Relaxed structures from a DFT study of Mo(CO)6 adsorbed on Si-terminated tetragonal MoSi2(112) precovered with 19.4 Mo per nm²

They can include metastable forms and reference structures, such as a clean host or a free molecule. Learned potentials proposed many of the starting structures, and made any amorphous part.

A slab (Mo64Si80), relaxed in rev-vdW-DF2 with the first 64 atoms held:
144
Lattice="12.8556 0 0 -0.0108 12.8556 0 0 0 25" pbc="T T F"
Si 0.033 0.033 6
Si 6.461 0.033 6
Si 3.244 3.247 6
Si 9.672 3.247 6
Si 0.028 6.461 6
Si 6.456 6.461 6
Si 3.239 9.675 6
Si 9.667 9.675 6
Si 4.03 0.817 6.673
Si 10.458 0.817 6.673
Si 0.814 4.031 6.673
Si 7.242 4.031 6.673
Si 4.025 7.245 6.673
Si 10.453 7.245 6.673
Si 0.808 10.459 6.673
Si 7.236 10.459 6.673
Mo 1.63 1.631 7.321
Mo 8.058 1.631 7.321
Mo 4.841 4.845 7.321
Mo 11.269 4.845 7.321
Mo 1.624 8.059 7.321
Mo 8.052 8.059 7.321
Mo 4.836 11.273 7.321
Mo 11.263 11.273 7.321
Si 5.657 2.445 7.968
Si 12.085 2.445 7.968
Si 2.44 5.659 7.968
Si 8.868 5.659 7.968
Si 5.652 8.873 7.968
Si 12.079 8.873 7.968
Si 2.435 12.087 7.968
Si 8.863 12.087 7.968
Si 0.015 0.015 8.641
Si 6.443 0.015 8.641
Si 3.226 3.229 8.641
Si 9.654 3.229 8.641
Si 0.01 6.443 8.641
Si 6.438 6.443 8.641
Si 3.221 9.657 8.641
Si 9.649 9.657 8.641
Mo 4.042 0.829 9.289
Mo 10.47 0.829 9.289
Mo 0.826 4.043 9.289
Mo 7.253 4.043 9.289
Mo 4.037 7.257 9.289
Mo 10.465 7.257 9.289
Mo 0.82 10.471 9.289
Mo 7.248 10.471 9.289
Si 1.642 1.643 9.937
Si 8.069 1.643 9.937
Si 4.853 4.857 9.937
Si 11.281 4.857 9.937
Si 1.636 8.071 9.937
Si 8.064 8.071 9.937
Si 4.847 11.285 9.937
Si 11.275 11.285 9.937
Si 5.639 2.427 10.609
Si 12.066 2.427 10.609
Si 2.422 5.641 10.609
Si 8.85 5.641 10.609
Si 5.633 8.855 10.609
Si 12.061 8.855 10.609
Si 2.417 12.069 10.609
Si 8.845 12.069 10.609
Mo 0.024 0.02 11.264
Mo 6.448 0.024 11.264
Mo 3.239 3.237 11.267
Mo 9.662 3.241 11.267
Mo 6.446 6.448 11.264
Mo 0.015 6.452 11.264
Mo 3.228 9.669 11.267
Mo 9.661 9.665 11.267
Si 4.05 0.834 11.944
Si 10.475 0.834 11.905
Si 0.831 4.048 11.905
Si 7.259 4.051 11.944
Si 4.042 7.262 11.905
Si 10.473 7.262 11.944
Si 0.825 10.479 11.944
Si 7.253 10.476 11.905
Si 1.62 1.619 12.526
Si 8.046 1.622 12.526
Si 1.613 8.05 12.526
Si 8.043 8.047 12.526
Si 4.829 4.834 12.561
Si 11.257 4.832 12.561
Si 4.824 11.26 12.561
Si 11.251 11.261 12.561
Mo 5.643 2.427 13.242
Mo 12.082 2.446 13.223
Mo 8.85 5.644 13.242
Mo 2.442 5.656 13.224
Mo 5.648 8.874 13.223
Mo 12.065 8.854 13.242
Mo 2.416 12.072 13.242
Mo 8.864 12.084 13.223
Si 6.404 0.049 13.861
Si 3.297 3.203 13.887
Si 9.628 3.3 13.887
Si 6.471 6.404 13.861
Si 12.826 6.477 13.861
Si 9.72 9.631 13.887
Si 3.196 9.728 13.888
Si 0.038 12.832 13.861
Si 10.426 0.807 14.505
Si 0.802 4 14.505
Si 3.993 7.235 14.506
Si 7.225 10.427 14.505
Si 4.031 0.787 14.778
Si 7.211 4.032 14.777
Si 10.453 7.215 14.777
Si 0.778 10.46 14.777
Mo 1.606 1.605 15.047
Mo 8.032 1.608 15.048
Mo 1.598 8.036 15.048
Mo 8.029 8.034 15.047
Mo 11.292 4.812 15.144
Mo 4.808 4.869 15.145
Mo 4.859 11.24 15.145
Mo 11.23 11.297 15.144
Mo 5.547 2.367 16.225
Mo 8.79 5.551 16.224
Mo 11.97 8.795 16.225
Mo 2.357 11.976 16.225
Mo 12.37 0.789 16.296
Mo 10.363 2.702 16.303
Mo 2.697 3.942 16.3
Mo 0.782 5.946 16.298
Mo 5.937 7.216 16.297
Mo 3.929 9.131 16.303
Mo 9.12 10.368 16.301
Mo 7.205 12.372 16.297
Mo 9.782 0.17 16.869
Mo 0.166 3.355 16.869
Mo 3.348 6.599 16.87
Mo 6.589 9.782 16.869
Mo 4.936 0.169 17.201
Mo 6.593 4.937 17.201
Mo 11.357 6.597 17.202
Mo 0.16 11.365 17.202
Mo 2.799 1.39 17.256
Mo 7.814 2.803 17.257
Mo 9.221 7.82 17.257
Mo 1.381 9.229 17.259

A slab (Mo64Si80), relaxed in rev-vdW-DF2 with the first 64 atoms held:
144
Lattice="12.8556 0 0 -0.0108 12.8556 0 0 0 25" pbc="T T F"
Si 0.033 0.033 6
Si 6.461 0.033 6
Si 3.244 3.247 6
Si 9.672 3.247 6
Si 0.028 6.461 6
Si 6.456 6.461 6
Si 3.239 9.675 6
Si 9.667 9.675 6
Si 4.03 0.817 6.673
Si 10.458 0.817 6.673
Si 0.814 4.031 6.673
Si 7.242 4.031 6.673
Si 4.025 7.245 6.673
Si 10.453 7.245 6.673
Si 0.808 10.459 6.673
Si 7.236 10.459 6.673
Mo 1.63 1.631 7.321
Mo 8.058 1.631 7.321
Mo 4.841 4.845 7.321
Mo 11.269 4.845 7.321
Mo 1.624 8.059 7.321
Mo 8.052 8.059 7.321
Mo 4.836 11.273 7.321
Mo 11.263 11.273 7.321
Si 5.657 2.445 7.968
Si 12.085 2.445 7.968
Si 2.44 5.659 7.968
Si 8.868 5.659 7.968
Si 5.652 8.873 7.968
Si 12.079 8.873 7.968
Si 2.435 12.087 7.968
Si 8.863 12.087 7.968
Si 0.015 0.015 8.641
Si 6.443 0.015 8.641
Si 3.226 3.229 8.641
Si 9.654 3.229 8.641
Si 0.01 6.443 8.641
Si 6.438 6.443 8.641
Si 3.221 9.657 8.641
Si 9.649 9.657 8.641
Mo 4.042 0.829 9.289
Mo 10.47 0.829 9.289
Mo 0.826 4.043 9.289
Mo 7.253 4.043 9.289
Mo 4.037 7.257 9.289
Mo 10.465 7.257 9.289
Mo 0.82 10.471 9.289
Mo 7.248 10.471 9.289
Si 1.642 1.643 9.937
Si 8.069 1.643 9.937
Si 4.853 4.857 9.937
Si 11.281 4.857 9.937
Si 1.636 8.071 9.937
Si 8.064 8.071 9.937
Si 4.847 11.285 9.937
Si 11.275 11.285 9.937
Si 5.639 2.427 10.609
Si 12.066 2.427 10.609
Si 2.422 5.641 10.609
Si 8.85 5.641 10.609
Si 5.633 8.855 10.609
Si 12.061 8.855 10.609
Si 2.417 12.069 10.609
Si 8.845 12.069 10.609
Mo 0.024 0.02 11.264
Mo 6.448 0.024 11.264
Mo 3.239 3.236 11.267
Mo 9.662 3.241 11.267
Mo 6.446 6.448 11.264
Mo 0.015 6.452 11.264
Mo 3.228 9.669 11.267
Mo 9.661 9.664 11.267
Si 4.051 0.834 11.944
Si 10.475 0.834 11.905
Si 0.831 4.048 11.905
Si 7.258 4.051 11.944
Si 4.042 7.262 11.905
Si 10.473 7.262 11.944
Si 0.825 10.479 11.944
Si 7.253 10.476 11.905
Si 1.621 1.619 12.526
Si 8.046 1.622 12.526
Si 1.613 8.05 12.526
Si 8.043 8.047 12.526
Si 4.828 4.833 12.561
Si 11.257 4.832 12.561
Si 4.824 11.26 12.561
Si 11.251 11.261 12.561
Mo 5.643 2.427 13.242
Mo 12.082 2.446 13.223
Mo 8.85 5.645 13.242
Mo 2.441 5.656 13.223
Mo 5.648 8.873 13.223
Mo 12.065 8.854 13.242
Mo 2.417 12.072 13.242
Mo 8.863 12.083 13.223
Si 6.404 0.048 13.861
Si 3.297 3.203 13.888
Si 9.627 3.3 13.887
Si 6.471 6.404 13.86
Si 12.826 6.476 13.86
Si 9.719 9.63 13.887
Si 3.194 9.727 13.888
Si 0.038 12.831 13.861
Si 10.426 0.806 14.505
Si 0.803 3.998 14.506
Si 3.992 7.234 14.505
Si 7.225 10.426 14.505
Si 4.031 0.786 14.779
Si 7.21 4.032 14.778
Si 10.454 7.214 14.778
Si 0.777 10.459 14.778
Mo 1.607 1.605 15.047
Mo 8.031 1.608 15.048
Mo 1.597 8.036 15.048
Mo 8.03 8.032 15.048
Mo 11.293 4.81 15.144
Mo 4.807 4.869 15.144
Mo 4.86 11.238 15.145
Mo 11.229 11.296 15.145
Mo 5.547 2.367 16.225
Mo 8.79 5.549 16.226
Mo 11.97 8.795 16.226
Mo 2.357 11.977 16.225
Mo 12.372 0.788 16.297
Mo 10.364 2.701 16.301
Mo 2.698 3.939 16.302
Mo 0.782 5.945 16.297
Mo 5.939 7.216 16.296
Mo 3.931 9.129 16.302
Mo 9.12 10.366 16.302
Mo 7.206 12.372 16.297
Mo 9.782 0.17 16.869
Mo 0.167 3.354 16.87
Mo 3.349 6.598 16.869
Mo 6.59 9.782 16.87
Mo 4.937 0.169 17.202
Mo 6.591 4.937 17.202
Mo 11.359 6.596 17.203
Mo 0.159 11.364 17.203
Mo 2.797 1.388 17.257
Mo 7.814 2.8 17.257
Mo 9.22 7.816 17.258
Mo 1.381 9.228 17.259

A slab (Mo64Si80), relaxed in rev-vdW-DF2 with the first 64 atoms held:
144
Lattice="12.8556 0 0 -0.0108 12.8556 0 0 0 25" pbc="T T F"
Si 0.033 0.033 6
Si 6.461 0.033 6
Si 3.244 3.247 6
Si 9.672 3.247 6
Si 0.028 6.461 6
Si 6.456 6.461 6
Si 3.239 9.675 6
Si 9.667 9.675 6
Si 4.03 0.817 6.673
Si 10.458 0.817 6.673
Si 0.814 4.031 6.673
Si 7.242 4.031 6.673
Si 4.025 7.245 6.673
Si 10.453 7.245 6.673
Si 0.808 10.459 6.673
Si 7.236 10.459 6.673
Mo 1.63 1.631 7.321
Mo 8.058 1.631 7.321
Mo 4.841 4.845 7.321
Mo 11.269 4.845 7.321
Mo 1.624 8.059 7.321
Mo 8.052 8.059 7.321
Mo 4.836 11.273 7.321
Mo 11.263 11.273 7.321
Si 5.657 2.445 7.968
Si 12.085 2.445 7.968
Si 2.44 5.659 7.968
Si 8.868 5.659 7.968
Si 5.652 8.873 7.968
Si 12.079 8.873 7.968
Si 2.435 12.087 7.968
Si 8.863 12.087 7.968
Si 0.015 0.015 8.641
Si 6.443 0.015 8.641
Si 3.226 3.229 8.641
Si 9.654 3.229 8.641
Si 0.01 6.443 8.641
Si 6.438 6.443 8.641
Si 3.221 9.657 8.641
Si 9.649 9.657 8.641
Mo 4.042 0.829 9.289
Mo 10.47 0.829 9.289
Mo 0.826 4.043 9.289
Mo 7.253 4.043 9.289
Mo 4.037 7.257 9.289
Mo 10.465 7.257 9.289
Mo 0.82 10.471 9.289
Mo 7.248 10.471 9.289
Si 1.642 1.643 9.937
Si 8.069 1.643 9.937
Si 4.853 4.857 9.937
Si 11.281 4.857 9.937
Si 1.636 8.071 9.937
Si 8.064 8.071 9.937
Si 4.847 11.285 9.937
Si 11.275 11.285 9.937
Si 5.639 2.427 10.609
Si 12.066 2.427 10.609
Si 2.422 5.641 10.609
Si 8.85 5.641 10.609
Si 5.633 8.855 10.609
Si 12.061 8.855 10.609
Si 2.417 12.069 10.609
Si 8.845 12.069 10.609
Mo 0.024 0.025 11.266
Mo 6.453 0.024 11.266
Mo 3.236 3.238 11.266
Mo 9.663 3.239 11.266
Mo 0.02 6.452 11.266
Mo 6.446 6.453 11.266
Mo 3.23 9.667 11.266
Mo 9.658 9.666 11.266
Si 4.055 0.829 11.936
Si 10.47 0.841 11.936
Si 0.838 4.043 11.936
Si 7.253 4.055 11.936
Si 4.037 7.269 11.936
Si 10.477 7.257 11.936
Si 0.82 10.483 11.936
Si 7.26 10.47 11.936
Si 1.63 1.61 12.549
Si 8.036 1.632 12.549
Si 4.819 4.845 12.549
Si 11.269 4.824 12.549
Si 8.053 8.037 12.549
Si 1.603 8.059 12.549
Si 4.836 11.252 12.549
Si 11.242 11.273 12.549
Mo 5.631 2.434 13.225
Mo 12.074 2.42 13.226
Mo 2.415 5.648 13.225
Mo 8.857 5.633 13.225
Mo 5.641 8.847 13.226
Mo 12.054 8.861 13.225
Mo 2.424 12.061 13.226
Mo 8.837 12.076 13.226
Si 12.84 0.045 13.92
Si 3.257 3.199 13.921
Si 9.624 3.259 13.921
Si 0.04 6.413 13.921
Si 6.407 6.473 13.92
Si 9.679 9.627 13.92
Si 3.191 9.687 13.921
Si 6.462 12.841 13.921
Si 4.104 0.726 14.683
Si 10.367 0.891 14.683
Si 0.888 3.94 14.682
Si 7.15 4.105 14.683
Si 10.527 7.153 14.683
Si 3.934 7.319 14.684
Si 7.31 10.367 14.683
Si 0.717 10.533 14.684
Mo 1.702 1.464 15.111
Mo 7.891 1.704 15.111
Mo 11.342 4.678 15.111
Mo 4.674 4.918 15.111
Mo 8.125 7.892 15.111
Mo 1.457 8.132 15.111
Mo 4.909 11.106 15.111
Mo 11.096 11.346 15.111
Mo 12.254 2.178 16.108
Mo 5.39 2.614 16.107
Mo 9.038 5.392 16.108
Mo 2.171 5.828 16.107
Mo 5.821 8.606 16.108
Mo 11.811 9.042 16.107
Mo 2.604 11.819 16.108
Mo 8.594 12.256 16.108
Mo 2.631 3.457 16.649
Mo 6.666 5.849 16.65
Mo 9.053 9.885 16.65
Mo 0.233 12.277 16.65
Mo 5.848 0.244 16.651
Mo 9.884 2.635 16.651
Mo 12.27 6.672 16.651
Mo 3.451 9.063 16.651
Mo 10.771 0.118 17.263
Mo 3.332 1.129 17.263
Mo 7.556 3.333 17.263
Mo 0.116 4.345 17.264
Mo 4.338 6.547 17.263
Mo 9.755 7.556 17.264
Mo 1.122 9.761 17.262
Mo 6.539 10.772 17.264

A slab (Mo64Si80), relaxed in rev-vdW-DF2 with the first 64 atoms held:
144
Lattice="12.8556 0 0 -0.0108 12.8556 0 0 0 25" pbc="T T F"
Si 0.033 0.033 6
Si 6.461 0.033 6
Si 3.244 3.247 6
Si 9.672 3.247 6
Si 0.028 6.461 6
Si 6.456 6.461 6
Si 3.239 9.675 6
Si 9.667 9.675 6
Si 4.03 0.817 6.673
Si 10.458 0.817 6.673
Si 0.814 4.031 6.673
Si 7.242 4.031 6.673
Si 4.025 7.245 6.673
Si 10.453 7.245 6.673
Si 0.808 10.459 6.673
Si 7.236 10.459 6.673
Mo 1.63 1.631 7.321
Mo 8.058 1.631 7.321
Mo 4.841 4.845 7.321
Mo 11.269 4.845 7.321
Mo 1.624 8.059 7.321
Mo 8.052 8.059 7.321
Mo 4.836 11.273 7.321
Mo 11.263 11.273 7.321
Si 5.657 2.445 7.968
Si 12.085 2.445 7.968
Si 2.44 5.659 7.968
Si 8.868 5.659 7.968
Si 5.652 8.873 7.968
Si 12.079 8.873 7.968
Si 2.435 12.087 7.968
Si 8.863 12.087 7.968
Si 0.015 0.015 8.641
Si 6.443 0.015 8.641
Si 3.226 3.229 8.641
Si 9.654 3.229 8.641
Si 0.01 6.443 8.641
Si 6.438 6.443 8.641
Si 3.221 9.657 8.641
Si 9.649 9.657 8.641
Mo 4.042 0.829 9.289
Mo 10.47 0.829 9.289
Mo 0.826 4.043 9.289
Mo 7.253 4.043 9.289
Mo 4.037 7.257 9.289
Mo 10.465 7.257 9.289
Mo 0.82 10.471 9.289
Mo 7.248 10.471 9.289
Si 1.642 1.643 9.937
Si 8.069 1.643 9.937
Si 4.853 4.857 9.937
Si 11.281 4.857 9.937
Si 1.636 8.071 9.937
Si 8.064 8.071 9.937
Si 4.847 11.285 9.937
Si 11.275 11.285 9.937
Si 5.639 2.427 10.609
Si 12.066 2.427 10.609
Si 2.422 5.641 10.609
Si 8.85 5.641 10.609
Si 5.633 8.855 10.609
Si 12.061 8.855 10.609
Si 2.417 12.069 10.609
Si 8.845 12.069 10.609
Mo 0.025 0.024 11.266
Mo 6.452 0.025 11.266
Mo 3.235 3.239 11.265
Mo 9.664 3.238 11.266
Mo 0.018 6.453 11.266
Mo 6.447 6.452 11.266
Mo 3.231 9.666 11.266
Mo 9.658 9.667 11.266
Si 4.042 0.841 11.937
Si 10.483 0.829 11.936
Si 7.266 4.043 11.937
Si 0.826 4.055 11.937
Si 4.049 7.257 11.937
Si 10.464 7.27 11.937
Si 0.832 10.471 11.937
Si 7.248 10.483 11.936
Si 1.609 1.631 12.549
Si 8.058 1.61 12.548
Si 4.841 4.824 12.548
Si 11.248 4.845 12.548
Si 1.624 8.038 12.548
Si 8.031 8.059 12.549
Si 4.815 11.273 12.549
Si 11.264 11.252 12.548
Mo 5.646 2.419 13.226
Mo 12.059 2.434 13.225
Mo 2.429 5.633 13.226
Mo 8.842 5.648 13.226
Mo 12.068 8.847 13.226
Mo 5.626 8.862 13.226
Mo 2.409 12.076 13.226
Mo 8.852 12.061 13.225
Si 6.413 0.045 13.921
Si 9.685 3.199 13.921
Si 3.196 3.259 13.92
Si 6.467 6.413 13.92
Si 12.836 6.473 13.92
Si 3.25 9.627 13.92
Si 9.619 9.687 13.921
Si 0.034 12.841 13.92
Si 10.533 0.727 14.683
Si 3.94 0.891 14.684
Si 7.315 3.94 14.684
Si 0.723 4.105 14.685
Si 4.1 7.154 14.685
Si 10.363 7.319 14.684
Si 0.884 10.369 14.686
Si 7.146 10.532 14.683
Mo 8.131 1.465 15.111
Mo 1.463 1.703 15.111
Mo 4.913 4.679 15.11
Mo 11.103 4.918 15.11
Mo 1.697 7.893 15.111
Mo 7.886 8.131 15.112
Mo 11.337 11.107 15.11
Mo 4.669 11.344 15.111
Mo 5.827 2.178 16.108
Mo 11.82 2.616 16.107
Mo 2.61 5.393 16.107
Mo 8.603 5.828 16.108
Mo 12.25 8.608 16.108
Mo 5.39 9.043 16.109
Mo 9.034 11.822 16.107
Mo 2.172 12.257 16.109
Mo 12.278 0.245 16.649
Mo 3.456 2.636 16.648
Mo 9.063 3.457 16.648
Mo 0.238 5.853 16.649
Mo 5.846 6.67 16.648
Mo 9.878 9.065 16.648
Mo 2.633 9.885 16.648
Mo 6.663 12.275 16.649
Mo 4.347 0.123 17.264
Mo 9.762 1.133 17.263
Mo 1.13 3.336 17.263
Mo 6.547 4.348 17.262
Mo 10.77 6.549 17.262
Mo 3.327 7.564 17.261
Mo 7.553 9.764 17.266
Mo 0.111 10.777 17.261

A slab (C6Mo65O6Si80), relaxed in rev-vdW-DF2 with the first 64 atoms held:
157
Lattice="12.8556 0 0 -0.0108 12.8556 0 0 0 30" pbc="T T F"
Si 0.033 0.033 6
Si 6.461 0.033 6
Si 3.244 3.247 6
Si 9.672 3.247 6
Si 0.028 6.461 6
Si 6.456 6.461 6
Si 3.239 9.675 6
Si 9.667 9.675 6
Si 4.03 0.817 6.673
Si 10.458 0.817 6.673
Si 0.814 4.031 6.673
Si 7.242 4.031 6.673
Si 4.025 7.245 6.673
Si 10.453 7.245 6.673
Si 0.808 10.459 6.673
Si 7.236 10.459 6.673
Mo 1.63 1.631 7.321
Mo 8.058 1.631 7.321
Mo 4.841 4.845 7.321
Mo 11.269 4.845 7.321
Mo 1.624 8.059 7.321
Mo 8.052 8.059 7.321
Mo 4.836 11.273 7.321
Mo 11.263 11.273 7.321
Si 5.657 2.445 7.968
Si 12.085 2.445 7.968
Si 2.44 5.659 7.968
Si 8.868 5.659 7.968
Si 5.652 8.873 7.968
Si 12.079 8.873 7.968
Si 2.435 12.087 7.968
Si 8.863 12.087 7.968
Si 0.015 0.015 8.641
Si 6.443 0.015 8.641
Si 3.226 3.229 8.641
Si 9.654 3.229 8.641
Si 0.01 6.443 8.641
Si 6.438 6.443 8.641
Si 3.221 9.657 8.641
Si 9.649 9.657 8.641
Mo 4.042 0.829 9.289
Mo 10.47 0.829 9.289
Mo 0.826 4.043 9.289
Mo 7.253 4.043 9.289
Mo 4.037 7.257 9.289
Mo 10.465 7.257 9.289
Mo 0.82 10.471 9.289
Mo 7.248 10.471 9.289
Si 1.642 1.643 9.937
Si 8.069 1.643 9.937
Si 4.853 4.857 9.937
Si 11.281 4.857 9.937
Si 1.636 8.071 9.937
Si 8.064 8.071 9.937
Si 4.847 11.285 9.937
Si 11.275 11.285 9.937
Si 5.639 2.427 10.609
Si 12.066 2.427 10.609
Si 2.422 5.641 10.609
Si 8.85 5.641 10.609
Si 5.633 8.855 10.609
Si 12.061 8.855 10.609
Si 2.417 12.069 10.609
Si 8.845 12.069 10.609
Mo 0.026 0.025 11.276
Mo 6.452 0.023 11.252
Mo 3.235 3.237 11.276
Mo 9.66 3.239 11.281
Mo 6.442 6.449 11.263
Mo 0.019 6.457 11.276
Mo 3.231 9.664 11.261
Mo 9.667 9.663 11.257
Si 4.052 0.826 11.935
Si 10.474 0.841 11.928
Si 7.246 4.056 11.937
Si 4.027 7.259 11.919
Si 10.48 7.26 11.936
Si 0.819 10.492 11.938
Si 7.265 10.465 11.897
Si 0.845 4.037 11.951
Si 8.067 8.021 12.529
Si 1.611 8.06 12.54
Si 4.835 11.253 12.536
Si 1.63 1.612 12.582
Si 8.04 1.632 12.59
Si 4.818 4.847 12.564
Si 11.268 4.828 12.558
Si 11.235 11.294 12.569
Mo 5.641 2.426 13.213
Mo 12.07 2.429 13.242
Mo 8.854 5.635 13.209
Mo 2.421 5.651 13.23
Mo 5.638 8.835 13.194
Mo 12.059 8.878 13.233
Mo 2.426 12.056 13.219
Mo 8.849 12.069 13.173
Si 6.445 0.007 13.842
Si 3.272 3.172 13.949
Si 9.599 3.28 13.904
Si 0.051 6.393 13.926
Si 6.412 6.466 13.922
Si 9.703 9.649 13.918
Si 3.232 9.706 13.934
Si 12.824 0.059 13.954
Si 7.309 10.204 14.458
Si 10.321 0.938 14.628
Si 4.159 0.685 14.691
Si 0.84 3.977 14.692
Si 7.098 4.061 14.684
Si 10.537 7.183 14.675
Si 3.96 7.335 14.663
Si 0.746 10.544 14.656
Mo 1.755 1.404 15.142
Mo 11.321 4.707 15.147
Mo 4.646 4.934 15.141
Mo 8.155 7.894 15.1
Mo 1.486 8.138 15.088
Mo 4.997 11.117 15.103
Mo 7.822 1.68 15.201
Mo 11 11.448 15.183
Mo 7.871 12.009 15.973
Mo 5.252 2.569 16.122
Mo 8.918 5.407 16.097
Mo 2.25 5.882 16.141
Mo 5.865 8.575 16.137
Mo 11.785 9.216 16.101
Mo 2.688 11.808 16.174
Mo 12.457 2.127 16.338
Mo 9.763 2.81 16.545
Mo 12.386 6.934 16.569
Mo 8.934 9.911 16.638
Mo 2.511 3.375 16.662
Mo 6.568 5.797 16.66
Mo 3.505 9.092 16.662
Mo 0.236 12.164 16.74
Mo 5.542 0.275 16.901
Mo 10.298 0.327 17.07
Mo 9.874 7.746 17.212
Mo 1.202 9.67 17.237
Mo 0.062 4.633 17.283
Mo 4.307 6.641 17.341
Mo 7.35 3.379 17.408
C 10.726 4.702 17.366
Mo 6.048 10.664 17.441
Mo 3.208 0.937 17.523
O 9.968 5.72 17.94
C 0.78 2.815 18.018
C 12.009 0.681 18.129
O 1.968 2.424 18.527
C 9.281 2.779 18.723
O 0.046 12.758 18.688
Mo 11.329 2.762 18.803
O 8.151 2.947 19.271
C 11.344 4.335 20.091
C 11.517 1.665 20.489
O 11.305 5.182 20.874
O 11.594 1.062 21.469

A slab (C6Mo65O6Si80), relaxed in rev-vdW-DF2 with the first 64 atoms held:
157
Lattice="12.8556 0 0 -0.0108 12.8556 0 0 0 30" pbc="T T F"
Si 0.033 0.033 6
Si 6.461 0.033 6
Si 3.244 3.247 6
Si 9.672 3.247 6
Si 0.028 6.461 6
Si 6.456 6.461 6
Si 3.239 9.675 6
Si 9.667 9.675 6
Si 4.03 0.817 6.673
Si 10.458 0.817 6.673
Si 0.814 4.031 6.673
Si 7.242 4.031 6.673
Si 4.025 7.245 6.673
Si 10.453 7.245 6.673
Si 0.808 10.459 6.673
Si 7.236 10.459 6.673
Mo 1.63 1.631 7.321
Mo 8.058 1.631 7.321
Mo 4.841 4.845 7.321
Mo 11.269 4.845 7.321
Mo 1.624 8.059 7.321
Mo 8.052 8.059 7.321
Mo 4.836 11.273 7.321
Mo 11.263 11.273 7.321
Si 5.657 2.445 7.968
Si 12.085 2.445 7.968
Si 2.44 5.659 7.968
Si 8.868 5.659 7.968
Si 5.652 8.873 7.968
Si 12.079 8.873 7.968
Si 2.435 12.087 7.968
Si 8.863 12.087 7.968
Si 0.015 0.015 8.641
Si 6.443 0.015 8.641
Si 3.226 3.229 8.641
Si 9.654 3.229 8.641
Si 0.01 6.443 8.641
Si 6.438 6.443 8.641
Si 3.221 9.657 8.641
Si 9.649 9.657 8.641
Mo 4.042 0.829 9.289
Mo 10.47 0.829 9.289
Mo 0.826 4.043 9.289
Mo 7.253 4.043 9.289
Mo 4.037 7.257 9.289
Mo 10.465 7.257 9.289
Mo 0.82 10.471 9.289
Mo 7.248 10.471 9.289
Si 1.642 1.643 9.937
Si 8.069 1.643 9.937
Si 4.853 4.857 9.937
Si 11.281 4.857 9.937
Si 1.636 8.071 9.937
Si 8.064 8.071 9.937
Si 4.847 11.285 9.937
Si 11.275 11.285 9.937
Si 5.639 2.427 10.609
Si 12.066 2.427 10.609
Si 2.422 5.641 10.609
Si 8.85 5.641 10.609
Si 5.633 8.855 10.609
Si 12.061 8.855 10.609
Si 2.417 12.069 10.609
Si 8.845 12.069 10.609
Mo 0.018 0.028 11.276
Mo 6.451 0.027 11.265
Mo 3.231 3.232 11.268
Mo 9.665 3.24 11.271
Mo 0.024 6.447 11.278
Mo 6.442 6.453 11.261
Mo 3.235 9.667 11.258
Mo 9.657 9.664 11.268
Si 4.044 0.828 11.933
Si 10.466 0.846 11.945
Si 7.249 4.051 11.924
Si 4.04 7.272 11.928
Si 10.482 7.253 11.937
Si 0.812 10.493 11.941
Si 7.272 10.469 11.932
Si 0.836 4.038 11.954
Si 4.816 4.842 12.547
Si 1.608 8.069 12.538
Si 4.838 11.255 12.536
Si 1.624 1.603 12.572
Si 8.036 1.63 12.559
Si 11.27 4.827 12.58
Si 8.068 8.027 12.55
Si 11.232 11.273 12.559
Mo 5.617 2.438 13.227
Mo 2.427 5.649 13.209
Mo 8.849 5.625 13.184
Mo 5.664 8.848 13.212
Mo 12.057 8.867 13.214
Mo 2.426 12.074 13.202
Mo 8.832 12.079 13.212
Mo 12.064 2.424 13.26
Si 12.805 0.05 13.945
Si 3.217 3.198 13.936
Si 9.631 3.26 13.934
Si 0.069 6.412 13.921
Si 6.419 6.456 13.93
Si 9.697 9.592 13.945
Si 3.213 9.701 13.905
Si 6.464 12.851 13.92
Si 7.086 4.056 14.613
Si 3.946 7.314 14.638
Si 7.315 10.347 14.647
Si 0.698 10.494 14.627
Si 4.083 0.691 14.685
Si 10.369 0.938 14.733
Si 0.865 3.929 14.739
Si 10.551 7.156 14.706
Mo 7.883 1.706 15.129
Mo 4.646 4.914 15.126
Mo 8.154 7.843 15.127
Mo 1.525 8.174 15.077
Mo 4.941 11.107 15.091
Mo 11.035 11.364 15.117
Mo 1.683 1.408 15.16
Mo 11.315 4.703 15.172
Mo 8.89 5.276 15.985
Mo 5.872 8.476 16.043
Mo 5.328 2.596 16.108
Mo 2.234 5.825 16.096
Mo 2.595 11.673 16.083
Mo 8.581 12.238 16.09
Mo 12.262 2.192 16.203
Mo 11.798 9.164 16.216
Mo 12.522 6.708 16.57
Mo 0.21 12.082 16.635
Mo 5.852 0.257 16.656
Mo 9.828 2.725 16.702
Mo 2.565 3.458 16.721
Mo 6.571 5.682 16.655
Mo 3.61 9.018 16.651
Mo 8.861 9.812 16.718
Mo 3.267 1.053 17.221
Mo 6.415 10.746 17.204
Mo 10.644 0.194 17.29
Mo 7.453 3.247 17.309
Mo 10.044 7.213 17.331
Mo 0.061 4.399 17.454
Mo 4.145 6.687 17.476
Mo 1.278 9.444 17.48
C 12.243 10.389 18
O 11.899 11.678 18.361
C 11.69 6.3 18.473
C 2.693 8.164 18.453
C 9.654 8.769 18.613
O 8.71 9.608 18.824
Mo 11.757 8.517 18.967
O 11.918 5.157 19.076
O 3.088 7.286 19.256
C 0.185 7.744 20.335
C 11.173 9.74 20.442
O 0.849 7.275 21.152
O 10.806 10.475 21.254
